Relaxed structures: Mg3Ag2Te4

In Mg3Ag2Te4, every Te atom was replaced by S or Se. Each began in the structure of Mg3Ag2Te4, and the atoms and the lattice relaxed within its symmetry.

Mg3Ag2Te4 (P-43m), relaxed in LAK (VASP):
{"group": "P-43m", "cell": {"a": 6.642}, "sites": [["Ag", "1a", 0, 0, 0], ["Ag", "1b", 0.5, 0.5, 0.5], ["Mg", "3d", 0, 0, 0.5], ["Te", "4e", 0.2507, 0.2507, 0.7493]]}

Mg3Ag2Te4 (P-43m), relaxed in PBE+D3(BJ) (SIESTA):
{"group": "P-43m", "cell": {"a": 6.524}, "sites": [["Ag", "1a", 0, 0, 0], ["Ag", "1b", 0.5, 0.5, 0.5], ["Mg", "3d", 0, 0, 0.5], ["Te", "4e", 0.2534, 0.2534, 0.7466]]}

Mg3Ag2S4 (P-43m), relaxed in PBE+D3(BJ) (SIESTA):
{"group": "P-43m", "cell": {"a": 5.859}, "sites": [["Ag", "1a", 0, 0, 0], ["Ag", "1b", 0.5, 0.5, 0.5], ["Mg", "3d", 0, 0, 0.5], ["S", "4e", 0.2502, 0.2502, 0.7498]]}

Mg3Ag2Se4 (P-43m), relaxed in LAK (VASP):
{"group": "P-43m", "cell": {"a": 6.185}, "sites": [["Ag", "1a", 0, 0, 0], ["Ag", "1b", 0.5, 0.5, 0.5], ["Mg", "3d", 0, 0, 0.5], ["Se", "4e", 0.2484, 0.2484, 0.7516]]}

Mg3Ag2Se4 (P-43m), relaxed in PBE+D3(BJ) (SIESTA):
{"group": "P-43m", "cell": {"a": 6.13}, "sites": [["Ag", "1a", 0, 0, 0], ["Ag", "1b", 0.5, 0.5, 0.5], ["Mg", "3d", 0, 0, 0.5], ["Se", "4e", 0.2514, 0.2514, 0.7486]]}
